Relaxed surfaces of NdNiAl (P-62m)

Miller indices refer to the conventional cell with roughly a = 7.0 Å, c = 4.1 Å. A slab's termination, or an adsorbate's site, needn't be the most stable one. Unless it was free, the lattice is the bulk crystal's, which may come from another functional.

A (11-20) slab with H added as an adsorbate (18 Al, 1 H, 18 Nd and 18 Ni atoms), relaxed in r2SCAN with the first 28 atoms held:
55
Lattice="8.1295 0 0 0 12.1531 0 0 0 24.9101" pbc="T T F"
Al 2.032 1.345 6.707
Al 6.097 1.345 6.707
Al 2.032 10.808 6.707
Al 6.097 10.808 6.707
Ni 0 0 7.418
Ni 4.065 0 7.418
Ni 2.032 3.864 7.563
Ni 6.097 3.864 7.563
Ni 2.032 8.289 7.563
Ni 6.097 8.289 7.563
Nd 0 6.077 7.805
Nd 4.065 6.077 7.805
Nd 0 2.579 8.804
Nd 4.065 2.579 8.804
Nd 0 9.574 8.804
Nd 4.065 9.574 8.804
Al 2.032 0 9.037
Al 6.097 0 9.037
Al 2.032 4.706 10.018
Al 6.097 4.706 10.018
Al 2.032 7.447 10.018
Al 6.097 7.447 10.018
Ni 2.032 2.026 10.809
Ni 6.097 2.026 10.809
Ni 0 6.077 10.809
Ni 4.065 6.077 10.809
Ni 2.032 10.128 10.809
Ni 6.097 10.128 10.809
Nd 4.069 0.006 11.425
Nd 8.125 0.006 11.425
Nd 4.067 3.554 12.312
Nd 8.127 3.554 12.312
Nd 4.066 8.602 12.324
Nd 8.128 8.602 12.324
Al 2.032 6.075 12.446
Al 6.097 6.069 12.449
Al 2.032 1.432 13.542
Al 6.097 1.441 13.527
Al 2.032 10.756 13.539
Al 6.097 10.753 13.535
Ni 4.068 0.036 14.259
Ni 8.127 0.036 14.259
Ni 2.032 3.99 14.328
Ni 2.032 8.202 14.323
Ni 6.097 8.174 14.332
Ni 6.097 4.029 14.423
Nd 4.076 6.085 14.859
Nd 8.118 6.085 14.859
Al 2.032 0.017 15.79
Al 6.097 0.014 15.787
Nd 4.086 2.448 15.79
Nd 8.109 2.448 15.79
Nd 4.067 9.74 15.794
Nd 8.127 9.74 15.794
H 6.097 4.3 16.005

A (11-20) slab with H added as an adsorbate (18 Al, 1 H, 18 Nd and 18 Ni atoms), relaxed in r2SCAN with the first 26 atoms held:
55
Lattice="8.1295 0 0 0 12.1531 0 0 0 24.9101" pbc="T T F"
Al 2.032 0 6.653
Al 6.097 0 6.653
Nd 0 2.432 6.652
Nd 4.065 2.432 6.652
Nd 0 9.721 6.652
Nd 4.065 9.721 6.652
Nd 0 6.077 7.623
Nd 4.065 6.077 7.623
Ni 2.032 3.973 8.114
Ni 6.097 3.973 8.114
Ni 2.032 8.18 8.114
Ni 6.097 8.18 8.114
Ni 0 0 8.19
Ni 4.065 0 8.19
Al 2.032 1.406 8.91
Al 6.097 1.406 8.91
Al 2.032 10.747 8.91
Al 6.097 10.747 8.91
Al 2.032 6.077 10.018
Al 6.097 6.077 10.018
Nd 0 3.523 10.126
Nd 4.065 3.523 10.126
Nd 0 8.63 10.126
Nd 4.065 8.63 10.126
Nd 0 0 11.041
Nd 4.065 0 11.041
Ni 2.032 2.025 11.578
Ni 6.097 2.045 11.609
Ni 2.032 10.111 11.604
Ni 6.097 10.117 11.606
Ni 4.072 6.078 11.662
Ni 8.123 6.078 11.662
Al 2.032 4.731 12.468
Al 6.097 4.737 12.484
Al 2.032 7.421 12.473
Al 6.097 7.42 12.481
Al 2.032 0.002 13.363
Al 6.097 0.012 13.37
Nd 0.021 2.596 13.611
Nd 4.044 2.596 13.611
Nd 0.001 9.568 13.614
Nd 4.064 9.568 13.614
Nd 0.051 6.058 14.716
Nd 4.014 6.058 14.716
Ni 6.097 3.841 14.891
Ni 6.097 8.335 14.91
Ni 2.032 8.352 14.917
Ni 0.004 0.014 14.977
Ni 4.061 0.014 14.977
Ni 2.032 3.929 15.037
Al 2.032 1.412 15.679
Al 6.097 1.36 15.696
Al 6.097 10.827 15.703
Al 2.032 10.854 15.702
H 2.032 5.303 15.908

A (11-21) slab (12 Al, 12 Nd and 12 Ni atoms), relaxed in r2SCAN with the first 18 atoms held:
36
Lattice="8.1089 0 0 -0.9982 8.0472 0 0 0 24.9455" pbc="T T F"
Al 3.37 3.814 10.416
Ni 5.073 5.741 10.546
Nd 1.276 1.444 10.97
Al 6.406 0.142 11.275
Al -0.648 6.374 11.275
Nd 6.349 3.329 11.662
Nd 2.522 6.71 11.662
Ni 4.054 1.529 11.874
Ni 1.019 4.212 11.874
Al 5.407 6.12 13.072
Ni 0 0 13.202
Nd 3.313 3.749 13.626
Al 2.388 0.633 13.931
Al 0.334 2.448 13.931
Nd 5.558 0.969 14.318
Nd 0.277 5.635 14.318
Ni 6.092 3.835 14.53
Ni 3.056 6.518 14.53
Al 1.369 1.55 7.961
Ni 2.982 3.375 8.169
Nd 6.417 7.262 8.391
Al 5.393 4.061 8.604
Al 3.366 5.852 8.604
Nd 4.407 1.056 8.934
Nd 0.506 4.503 8.934
Ni 7.143 1.935 9.125
Ni 1.041 7.326 9.125
Al 0.305 0.345 15.784
Ni 2.059 2.33 15.791
Nd 5.356 6.061 16.205
Al 4.403 2.892 16.559
Al 2.328 4.725 16.559
Ni 5.991 0.932 16.899
Ni 0.188 6.06 16.899
Nd 7.674 3.143 16.989
Nd 2.175 8.002 16.989

A (11-21) slab (12 Al, 12 Nd and 12 Ni atoms), relaxed in r2SCAN with the first 18 atoms held:
36
Lattice="8.1089 0 0 -0.9982 8.0472 0 0 0 24.9455" pbc="T T F"
Al 1.369 1.55 6.711
Ni 2.982 3.375 6.919
Nd 6.417 7.262 7.141
Al 5.393 4.061 7.354
Al 3.366 5.852 7.354
Nd 4.407 1.056 7.684
Nd 0.506 4.503 7.684
Ni 7.143 1.935 7.875
Ni 1.041 7.326 7.875
Al 3.37 3.814 9.166
Ni 5.073 5.741 9.296
Nd 1.276 1.444 9.72
Al 6.406 0.142 10.025
Al -0.648 6.374 10.025
Nd 6.349 3.329 10.412
Nd 2.522 6.71 10.412
Ni 4.054 1.529 10.624
Ni 1.019 4.212 10.624
Al 5.378 6.086 11.84
Ni 7.082 8.015 11.929
Nd 3.293 3.727 12.343
Al 2.328 0.557 12.714
Al 0.266 2.379 12.714
Nd 5.484 0.874 13.012
Nd 0.193 5.55 13.012
Ni 6.056 3.748 13.436
Ni 2.974 6.472 13.436
Al 0.246 0.279 14.533
Ni 2.014 2.279 14.54
Nd 5.317 6.017 15.012
Al 4.364 2.826 15.269
Al 2.267 4.679 15.269
Ni 5.947 0.879 15.601
Ni 0.14 6.01 15.601
Nd 7.644 3.076 15.778
Nd 2.112 7.964 15.778

A (11-21) slab (12 Al, 12 Nd and 12 Ni atoms), relaxed in r2SCAN with the first 18 atoms held:
36
Lattice="8.1089 0 0 -0.9982 8.0472 0 0 0 24.9455" pbc="T T F"
Nd 7.674 3.143 6.706
Nd 2.175 8.002 6.706
Ni 5.991 0.932 6.796
Ni 0.188 6.06 6.796
Al 4.403 2.892 7.137
Al 2.328 4.725 7.137
Nd 5.356 6.061 7.491
Al 0.305 0.345 7.911
Ni 2.059 2.33 7.904
Ni 6.092 3.835 9.166
Ni 3.056 6.518 9.166
Nd 5.558 0.969 9.378
Nd 0.277 5.635 9.378
Al 2.388 0.633 9.765
Al 0.334 2.448 9.765
Nd 3.313 3.749 10.07
Ni 0 0 10.494
Al 5.407 6.12 10.624
Ni 4.128 1.567 11.887
Ni 1.047 4.289 11.887
Nd 6.401 3.383 12.068
Nd 2.569 6.769 12.068
Al 6.456 0.21 12.453
Al -0.586 6.432 12.453
Nd 1.331 1.506 12.644
Al 3.411 3.861 13.157
Ni 5.15 5.828 13.169
Ni 7.182 1.969 14.555
Ni 1.07 7.37 14.555
Nd 4.442 1.104 14.774
Nd 0.549 4.544 14.774
Al 5.416 4.107 15.075
Al 3.409 5.88 15.075
Nd 6.458 7.309 15.318
Ni 3.016 3.413 15.427
Al 1.403 1.588 15.672

A (11-21) slab with H added as an adsorbate (12 Al, 1 H, 12 Nd and 12 Ni atoms), relaxed in r2SCAN with the first 18 atoms held:
37
Lattice="8.1089 0 0 -0.9982 8.0472 0 0 0 24.9455" pbc="T T F"
Al 1.369 1.55 6.711
Ni 2.982 3.375 6.919
Nd 6.417 7.262 7.141
Al 5.393 4.061 7.354
Al 3.366 5.852 7.354
Nd 4.407 1.056 7.684
Nd 0.506 4.503 7.684
Ni 7.143 1.935 7.875
Ni 1.041 7.326 7.875
Al 3.37 3.814 9.166
Ni 5.073 5.741 9.296
Nd 1.276 1.444 9.72
Al 6.406 0.142 10.025
Al -0.648 6.374 10.025
Nd 6.349 3.329 10.412
Nd 2.522 6.71 10.412
Ni 4.054 1.529 10.624
Ni 1.019 4.212 10.624
Al 5.392 6.079 11.863
Ni 7.084 8.028 11.924
Nd 3.289 3.726 12.336
Al 2.335 0.575 12.711
Al 0.265 2.397 12.718
Nd 5.494 0.871 13.009
Nd 0.221 5.574 13.019
Ni 6.052 3.778 13.428
Ni 2.999 6.485 13.374
Al 0.261 0.279 14.521
Ni 2.018 2.287 14.536
Nd 5.339 6.022 15.102
Al 4.356 2.812 15.244
Al 2.263 4.697 15.256
Ni 5.951 0.868 15.587
Ni 0.044 5.972 15.717
Nd 7.63 3.117 15.794
Nd 2.079 7.926 15.78
H 7.062 5.32 16.719

A (11-21) slab with H added as an adsorbate (12 Al, 1 H, 12 Nd and 12 Ni atoms), relaxed in r2SCAN with the first 18 atoms held:
37
Lattice="8.1089 0 0 -0.9982 8.0472 0 0 0 24.9455" pbc="T T F"
Nd 7.674 3.143 6.706
Nd 2.175 8.002 6.706
Ni 5.991 0.932 6.796
Ni 0.188 6.06 6.796
Al 4.403 2.892 7.137
Al 2.328 4.725 7.137
Nd 5.356 6.061 7.491
Al 0.305 0.345 7.911
Ni 2.059 2.33 7.904
Ni 6.092 3.835 9.166
Ni 3.056 6.518 9.166
Nd 5.558 0.969 9.378
Nd 0.277 5.635 9.378
Al 2.388 0.633 9.765
Al 0.334 2.448 9.765
Nd 3.313 3.749 10.07
Ni 0 0 10.494
Al 5.407 6.12 10.624
Ni 4.123 1.552 11.867
Ni 1.054 4.284 11.887
Nd 6.395 3.369 12.062
Nd 2.563 6.758 12.082
Al 6.438 0.207 12.475
Al -0.603 6.438 12.451
Nd 1.331 1.501 12.633
Al 3.418 3.836 13.158
Ni 5.131 5.818 13.18
Ni 7.178 1.984 14.538
Ni 1.094 7.379 14.514
Nd 0.567 4.568 14.742
Nd 4.405 1.064 14.837
Al 5.428 4.078 15.044
Al 3.437 5.934 15.115
Nd 6.441 7.322 15.348
Ni 3.037 3.455 15.44
Al 1.385 1.632 15.66
H 4.183 7.229 16.096

A (11-21) slab with H added as an adsorbate (12 Al, 1 H, 12 Nd and 12 Ni atoms), relaxed in r2SCAN with the first 18 atoms held:
37
Lattice="8.1089 0 0 -0.9982 8.0472 0 0 0 24.9455" pbc="T T F"
Nd 7.674 3.143 6.706
Nd 2.175 8.002 6.706
Ni 5.991 0.932 6.796
Ni 0.188 6.06 6.796
Al 4.403 2.892 7.137
Al 2.328 4.725 7.137
Nd 5.356 6.061 7.491
Al 0.305 0.345 7.911
Ni 2.059 2.33 7.904
Ni 6.092 3.835 9.166
Ni 3.056 6.518 9.166
Nd 5.558 0.969 9.378
Nd 0.277 5.635 9.378
Al 2.388 0.633 9.765
Al 0.334 2.448 9.765
Nd 3.313 3.749 10.07
Ni 0 0 10.494
Al 5.407 6.12 10.624
Ni 4.131 1.589 11.848
Ni 1.038 4.303 11.884
Nd 6.41 3.384 12.061
Nd 2.571 6.786 12.096
Al 6.458 0.208 12.443
Al -0.591 6.426 12.476
Nd 1.34 1.498 12.64
Al 3.406 3.856 13.144
Ni 5.143 5.83 13.177
Ni 7.131 2.013 14.574
Nd 4.4 1.088 14.719
Ni 1.046 7.315 14.736
Nd 0.546 4.494 14.812
Al 5.401 4.072 15.057
Al 3.396 5.845 15.071
Ni 3.003 3.364 15.414
Nd 6.374 7.313 15.351
Al 1.374 1.556 15.667
H 0.353 6.546 15.977

A (11-21) slab with H added as an adsorbate (12 Al, 1 H, 12 Nd and 12 Ni atoms), relaxed in r2SCAN with the first 18 atoms held:
37
Lattice="8.1089 0 0 -0.9982 8.0472 0 0 0 24.9455" pbc="T T F"
Al 1.369 1.55 6.711
Ni 2.982 3.375 6.919
Nd 6.417 7.262 7.141
Al 5.393 4.061 7.354
Al 3.366 5.852 7.354
Nd 4.407 1.056 7.684
Nd 0.506 4.503 7.684
Ni 7.143 1.935 7.875
Ni 1.041 7.326 7.875
Al 3.37 3.814 9.166
Ni 5.073 5.741 9.296
Nd 1.276 1.444 9.72
Al 6.406 0.142 10.025
Al -0.648 6.374 10.025
Nd 6.349 3.329 10.412
Nd 2.522 6.71 10.412
Ni 4.054 1.529 10.624
Ni 1.019 4.212 10.624
Al 5.382 6.076 11.831
Ni 7.077 8.011 11.937
Nd 3.278 3.723 12.352
Al 2.338 0.544 12.727
Al 0.265 2.363 12.71
Nd 5.481 0.859 13.021
Nd 0.185 5.537 12.966
Ni 6.051 3.749 13.422
Ni 2.907 6.467 13.543
Al 0.276 0.238 14.549
Ni 2.023 2.274 14.544
Nd 5.334 6.021 15.001
Al 4.396 2.826 15.265
Al 2.32 4.657 15.262
Ni 5.957 0.86 15.609
Ni 0.255 6.011 15.644
Nd 7.641 3.079 15.741
Nd 2.131 8.034 15.83
H 0.985 5.006 16.625

A (11-20) slab with O added as an adsorbate (18 Al, 18 Nd, 18 Ni and 1 O atoms), relaxed in r2SCAN with the first 28 atoms held:
55
Lattice="8.1295 0 0 0 12.1531 0 0 0 24.9101" pbc="T T F"
Al 2.032 1.345 6.707
Al 6.097 1.345 6.707
Al 2.032 10.808 6.707
Al 6.097 10.808 6.707
Ni 0 0 7.418
Ni 4.065 0 7.418
Ni 2.032 3.864 7.563
Ni 6.097 3.864 7.563
Ni 2.032 8.289 7.563
Ni 6.097 8.289 7.563
Nd 0 6.077 7.805
Nd 4.065 6.077 7.805
Nd 0 2.579 8.804
Nd 4.065 2.579 8.804
Nd 0 9.574 8.804
Nd 4.065 9.574 8.804
Al 2.032 0 9.037
Al 6.097 0 9.037
Al 2.032 4.706 10.018
Al 6.097 4.706 10.018
Al 2.032 7.447 10.018
Al 6.097 7.447 10.018
Ni 2.032 2.026 10.809
Ni 6.097 2.026 10.809
Ni 0 6.077 10.809
Ni 4.065 6.077 10.809
Ni 2.032 10.128 10.809
Ni 6.097 10.128 10.809
Nd 4.07 0.003 11.435
Nd 8.123 0.003 11.435
Nd 0.01 3.54 12.313
Nd 4.055 3.54 12.313
Nd 4.074 8.612 12.327
Nd 8.12 8.612 12.327
Al 2.033 6.081 12.424
Al 6.098 6.069 12.418
Al 2.032 1.411 13.539
Al 2.032 10.752 13.475
Al 6.097 1.411 13.552
Al 6.097 10.737 13.593
Ni 2.033 8.131 14.219
Ni 2.033 3.974 14.311
Ni 6.098 3.987 14.302
Ni 6.098 8.103 14.264
Ni 0.023 12.141 14.319
Ni 4.041 12.141 14.319
Nd 0.005 6.082 14.806
Nd 4.066 6.082 14.806
Al 2.032 0.029 15.842
Al 6.096 0.022 15.826
Nd 4.083 2.462 15.798
Nd 8.11 2.461 15.799
Nd 0.117 9.78 15.902
Nd 3.947 9.78 15.902
O 2.032 10.658 16.811

A (11-21) slab with O added as an adsorbate (12 Al, 12 Nd, 12 Ni and 1 O atoms), relaxed in r2SCAN with the first 18 atoms held:
37
Lattice="8.1089 0 0 -0.9982 8.0472 0 0 0 24.9455" pbc="T T F"
Nd 7.674 3.143 6.706
Nd 2.175 8.002 6.706
Ni 5.991 0.932 6.796
Ni 0.188 6.06 6.796
Al 4.403 2.892 7.137
Al 2.328 4.725 7.137
Nd 5.356 6.061 7.491
Al 0.305 0.345 7.911
Ni 2.059 2.33 7.904
Ni 6.092 3.835 9.166
Ni 3.056 6.518 9.166
Nd 5.558 0.969 9.378
Nd 0.277 5.635 9.378
Al 2.388 0.633 9.765
Al 0.334 2.448 9.765
Nd 3.313 3.749 10.07
Ni 0 0 10.494
Al 5.407 6.12 10.624
Ni 4.13 1.65 11.876
Nd 2.54 6.843 11.956
Nd 6.499 3.452 12.234
Al 6.452 0.227 12.432
Al -0.63 6.463 12.569
Nd 1.32 1.592 12.671
Al 3.493 3.845 13.09
Ni 4.955 5.847 13.15
Ni 1.127 4.745 13.266
Ni 7.211 1.79 14.522
Ni 0.853 7.034 14.501
Nd 4.429 1.044 14.665
Al 2.88 5.718 14.896
Ni 2.747 3.208 15.213
Al 5.071 4.105 15.295
Nd 6.25 7.046 15.387
Al 1.434 1.135 15.632
Nd 0.215 4.076 15.865
O 6.269 4.946 16.309

A (11-21) slab with O added as an adsorbate (12 Al, 12 Nd, 12 Ni and 1 O atoms), relaxed in r2SCAN with the first 18 atoms held:
37
Lattice="8.1089 0 0 -0.9982 8.0472 0 0 0 24.9455" pbc="T T F"
Al 1.369 1.55 6.711
Ni 2.982 3.375 6.919
Nd 6.417 7.262 7.141
Al 5.393 4.061 7.354
Al 3.366 5.852 7.354
Nd 4.407 1.056 7.684
Nd 0.506 4.503 7.684
Ni 7.143 1.935 7.875
Ni 1.041 7.326 7.875
Al 3.37 3.814 9.166
Ni 5.073 5.741 9.296
Nd 1.276 1.444 9.72
Al 6.406 0.142 10.025
Al -0.648 6.374 10.025
Nd 6.349 3.329 10.412
Nd 2.522 6.71 10.412
Ni 4.054 1.529 10.624
Ni 1.019 4.212 10.624
Al 5.393 6.104 11.866
Ni 7.082 8.014 11.922
Nd 3.309 3.744 12.356
Al 2.333 0.572 12.678
Al 0.281 2.386 12.678
Nd 5.489 0.929 13.045
Nd 0.246 5.562 13.045
Ni 6.111 3.774 13.413
Ni 2.993 6.529 13.413
Al 0.253 0.287 14.488
Ni 2.048 2.317 14.499
Nd 5.307 6.006 15.097
Al 4.367 2.895 15.362
Al 2.335 4.69 15.362
Ni 5.954 0.953 15.612
Ni 0.212 6.026 15.612
Nd 3.107 -0.001 15.725
Nd -0.383 3.083 15.725
O 3.964 4.486 16.189

A (11-21) slab (12 Al, 12 Nd and 12 Ni atoms), relaxed in r2SCAN with the first 18 atoms held:
36
Lattice="8.1089 0 0 -0.9982 8.0472 0 0 0 24.9455" pbc="T T F"
Nd 7.674 3.143 6.706
Nd 2.175 8.002 6.706
Ni 5.991 0.932 6.796
Ni 0.188 6.06 6.796
Al 4.403 2.892 7.137
Al 2.328 4.725 7.137
Nd 5.356 6.061 7.491
Al 0.305 0.345 7.911
Ni 2.059 2.33 7.904
Ni 6.092 3.835 9.166
Ni 3.056 6.518 9.166
Nd 5.558 0.969 9.378
Nd 0.277 5.635 9.378
Al 2.388 0.633 9.765
Al 0.334 2.448 9.765
Nd 3.313 3.749 10.07
Ni 0 0 10.494
Al 5.407 6.12 10.624
Ni 4.137 1.638 11.881
Nd 2.565 6.852 11.957
Nd 6.49 3.445 12.218
Al 6.44 0.24 12.456
Al -0.626 6.472 12.569
Nd 1.313 1.597 12.664
Al 3.498 3.836 13.081
Ni 1.169 4.779 13.184
Ni 5.005 5.844 13.156
Ni 0.849 7.058 14.519
Ni 7.119 1.767 14.576
Nd 4.353 1.066 14.71
Al 2.935 5.736 14.883
Ni 2.665 3.252 15.196
Al 5.083 4.113 15.212
Nd 6.227 7.127 15.347
Al 1.329 1.207 15.637
Nd 0.178 4.157 15.646

A (11-20) slab with S added as an adsorbate (18 Al, 18 Nd, 18 Ni and 1 S atoms), relaxed in r2SCAN with the first 28 atoms held:
55
Lattice="8.1295 0 0 0 12.1531 0 0 0 24.9101" pbc="T T F"
Al 2.032 1.345 6.707
Al 6.097 1.345 6.707
Al 2.032 10.808 6.707
Al 6.097 10.808 6.707
Ni 0 0 7.418
Ni 4.065 0 7.418
Ni 2.032 3.864 7.563
Ni 6.097 3.864 7.563
Ni 2.032 8.289 7.563
Ni 6.097 8.289 7.563
Nd 0 6.077 7.805
Nd 4.065 6.077 7.805
Nd 0 2.579 8.804
Nd 4.065 2.579 8.804
Nd 0 9.574 8.804
Nd 4.065 9.574 8.804
Al 2.032 0 9.037
Al 6.097 0 9.037
Al 2.032 4.706 10.018
Al 6.097 4.706 10.018
Al 2.032 7.447 10.018
Al 6.097 7.447 10.018
Ni 2.032 2.026 10.809
Ni 6.097 2.026 10.809
Ni 0 6.077 10.809
Ni 4.065 6.077 10.809
Ni 2.032 10.128 10.809
Ni 6.097 10.128 10.809
Nd 4.066 0.007 11.431
Nd 8.128 0.007 11.431
Nd 4.069 3.548 12.31
Nd 8.125 3.548 12.31
Nd 4.071 8.597 12.328
Nd 8.124 8.597 12.328
Al 2.032 6.042 12.456
Al 6.097 6.064 12.478
Al 2.032 1.456 13.529
Al 2.032 10.748 13.521
Al 6.097 10.757 13.537
Al 6.097 1.445 13.567
Ni 0.001 0.022 14.255
Ni 4.064 0.022 14.255
Ni 2.032 4.002 14.261
Ni 6.097 3.999 14.323
Ni 2.032 8.198 14.303
Ni 6.097 8.226 14.337
Nd 0.05 6.074 14.929
Nd 4.015 6.074 14.929
Al 2.032 0.009 15.761
Al 6.097 0.028 15.785
Nd 0.054 2.474 15.842
Nd 4.011 2.474 15.842
Nd 4.067 9.75 15.784
Nd 8.128 9.75 15.784
S 2.032 4.549 16.508

A (11-21) slab with S added as an adsorbate (12 Al, 12 Nd, 12 Ni and 1 S atoms), relaxed in r2SCAN with the first 18 atoms held:
37
Lattice="8.1089 0 0 -0.9982 8.0472 0 0 0 24.9455" pbc="T T F"
Al 1.369 1.55 6.711
Ni 2.982 3.375 6.919
Nd 6.417 7.262 7.141
Al 5.393 4.061 7.354
Al 3.366 5.852 7.354
Nd 4.407 1.056 7.684
Nd 0.506 4.503 7.684
Ni 7.143 1.935 7.875
Ni 1.041 7.326 7.875
Al 3.37 3.814 9.166
Ni 5.073 5.741 9.296
Nd 1.276 1.444 9.72
Al 6.406 0.142 10.025
Al -0.648 6.374 10.025
Nd 6.349 3.329 10.412
Nd 2.522 6.71 10.412
Ni 4.054 1.529 10.624
Ni 1.019 4.212 10.624
Al 5.368 6.098 11.818
Ni 7.097 8.019 11.907
Nd 3.303 3.723 12.366
Al 2.335 0.535 12.733
Al 0.265 2.379 12.712
Nd 5.495 0.885 13.034
Nd 0.175 5.526 12.996
Ni 2.948 6.495 13.437
Ni 6.004 3.728 13.479
Al 0.257 0.244 14.498
Ni 2 2.289 14.514
Nd 5.298 6.003 14.955
Al 4.253 2.915 15.264
Al 2.173 4.716 15.262
Ni 0.091 5.985 15.584
Ni 6.205 0.608 15.657
Nd 7.55 3.028 15.803
Nd 2.09 8.009 15.858
S 5.051 1.731 17.104

A (11-21) slab with S added as an adsorbate (12 Al, 12 Nd, 12 Ni and 1 S atoms), relaxed in r2SCAN with the first 18 atoms held:
37
Lattice="8.1089 0 0 -0.9982 8.0472 0 0 0 24.9455" pbc="T T F"
Al 1.369 1.55 6.711
Ni 2.982 3.375 6.919
Nd 6.417 7.262 7.141
Al 5.393 4.061 7.354
Al 3.366 5.852 7.354
Nd 4.407 1.056 7.684
Nd 0.506 4.503 7.684
Ni 7.143 1.935 7.875
Ni 1.041 7.326 7.875
Al 3.37 3.814 9.166
Ni 5.073 5.741 9.296
Nd 1.276 1.444 9.72
Al 6.406 0.142 10.025
Al -0.648 6.374 10.025
Nd 6.349 3.329 10.412
Nd 2.522 6.71 10.412
Ni 4.054 1.529 10.624
Ni 1.019 4.212 10.624
Al 5.386 6.095 11.822
Ni 7.084 8.012 11.932
Nd 3.312 3.747 12.342
Al 2.383 0.579 12.677
Al 0.279 2.434 12.681
Nd 5.481 0.89 13.041
Nd 0.209 5.548 13.041
Ni 6.067 3.735 13.429
Ni 2.962 6.48 13.429
Al 0.302 0.331 14.321
Ni 2.032 2.304 14.509
Nd 5.24 5.933 14.967
Al 4.402 2.753 15.275
Al 2.189 4.71 15.274
Ni 5.988 0.758 15.824
Nd 7.669 3.011 15.791
Ni 0.005 6.058 15.825
Nd 2.049 7.983 15.792
S 6.874 7.806 16.582

A (11-21) slab with S added as an adsorbate (12 Al, 12 Nd, 12 Ni and 1 S atoms), relaxed in r2SCAN with the first 18 atoms held:
37
Lattice="8.1089 0 0 -0.9982 8.0472 0 0 0 24.9455" pbc="T T F"
Nd 7.674 3.143 6.706
Nd 2.175 8.002 6.706
Ni 5.991 0.932 6.796
Ni 0.188 6.06 6.796
Al 4.403 2.892 7.137
Al 2.328 4.725 7.137
Nd 5.356 6.061 7.491
Al 0.305 0.345 7.911
Ni 2.059 2.33 7.904
Ni 6.092 3.835 9.166
Ni 3.056 6.518 9.166
Nd 5.558 0.969 9.378
Nd 0.277 5.635 9.378
Al 2.388 0.633 9.765
Al 0.334 2.448 9.765
Nd 3.313 3.749 10.07
Ni 0 0 10.494
Al 5.407 6.12 10.624
Ni 1.044 4.23 11.83
Ni 4.119 1.563 11.925
Nd 6.399 3.367 12.045
Nd 2.578 6.746 12.03
Al 6.399 0.212 12.507
Al -0.586 6.473 12.463
Nd 1.303 1.488 12.683
Al 3.41 3.812 13.125
Ni 5.178 5.787 13.146
Ni 1.049 7.212 14.452
Ni 7.092 2.002 14.597
Nd 0.51 4.578 14.692
Nd 4.256 1.067 14.928
Al 3.454 5.837 14.982
Al 5.39 4.033 15.051
Ni 2.954 3.434 15.396
Nd 6.406 7.374 15.386
Al 1.159 1.842 15.88
S 0.866 7.848 16.591

A (11-21) slab (12 Al, 12 Nd and 12 Ni atoms), relaxed in r2SCAN with the first 18 atoms held:
36
Lattice="8.1089 0 0 -0.9982 8.0472 0 0 0 24.9455" pbc="T T F"
Al 1.369 1.55 6.711
Ni 2.982 3.375 6.919
Nd 6.417 7.262 7.141
Al 5.393 4.061 7.354
Al 3.366 5.852 7.354
Nd 4.407 1.056 7.684
Nd 0.506 4.503 7.684
Ni 7.143 1.935 7.875
Ni 1.041 7.326 7.875
Al 3.37 3.814 9.166
Ni 5.073 5.741 9.296
Nd 1.276 1.444 9.72
Al 6.406 0.142 10.025
Al -0.648 6.374 10.025
Nd 6.349 3.329 10.412
Nd 2.522 6.71 10.412
Ni 4.054 1.529 10.624
Ni 1.019 4.212 10.624
Al 5.377 6.086 11.841
Ni 7.083 8.017 11.928
Nd 3.293 3.727 12.348
Al 2.329 0.558 12.715
Al 0.267 2.381 12.713
Nd 5.486 0.874 13.012
Nd 0.192 5.553 13.01
Ni 6.052 3.754 13.436
Ni 2.98 6.471 13.435
Al 0.245 0.279 14.526
Ni 2.015 2.284 14.539
Nd 5.314 6.017 15.014
Al 4.364 2.823 15.27
Al 2.261 4.682 15.273
Ni 5.948 0.878 15.603
Ni 0.132 6.016 15.6
Nd 7.641 3.075 15.773
Nd 2.111 7.965 15.774

A (11-20) slab with CH3 added as an adsorbate (18 Al, 1 C, 3 H, 18 Nd and 18 Ni atoms), relaxed in r2SCAN with the first 26 atoms held:
58
Lattice="8.1295 0 0 0 12.1531 0 0 0 24.9101" pbc="T T F"
Al 2.032 0 6.653
Al 6.097 0 6.653
Nd 0 2.432 6.652
Nd 4.065 2.432 6.652
Nd 0 9.721 6.652
Nd 4.065 9.721 6.652
Nd 0 6.077 7.623
Nd 4.065 6.077 7.623
Ni 2.032 3.973 8.114
Ni 6.097 3.973 8.114
Ni 2.032 8.18 8.114
Ni 6.097 8.18 8.114
Ni 0 0 8.19
Ni 4.065 0 8.19
Al 2.032 1.406 8.91
Al 6.097 1.406 8.91
Al 2.032 10.747 8.91
Al 6.097 10.747 8.91
Al 2.032 6.077 10.018
Al 6.097 6.077 10.018
Nd 0 3.523 10.126
Nd 4.065 3.523 10.126
Nd 0 8.63 10.126
Nd 4.065 8.63 10.126
Nd 0 0 11.041
Nd 4.065 0 11.041
Ni 2.032 2.024 11.577
Ni 6.097 2.043 11.609
Ni 2.032 10.119 11.603
Ni 6.097 10.129 11.6
Ni 4.07 6.076 11.667
Ni 8.125 6.076 11.667
Al 2.032 4.725 12.473
Al 6.097 4.736 12.483
Al 2.032 7.42 12.477
Al 6.097 7.416 12.483
Al 2.032 0.001 13.361
Al 6.097 0.017 13.371
Nd 0.026 2.593 13.612
Nd 4.039 2.593 13.612
Nd 4.068 9.576 13.609
Nd 8.126 9.576 13.609
Nd 0.05 6.058 14.716
Nd 4.015 6.058 14.716
Ni 6.097 3.853 14.877
Ni 6.097 8.325 14.908
Ni 2.032 8.375 14.906
Ni 0.001 0.018 14.983
Ni 4.064 0.018 14.983
Ni 2.032 3.928 15.085
Al 2.032 1.393 15.674
Al 6.097 1.364 15.698
Al 2.032 10.843 15.7
Al 6.097 10.833 15.701
H 2.032 6.427 16.443
C 2.032 5.304 16.565
H 1.172 5.105 17.22
H 2.893 5.105 17.22
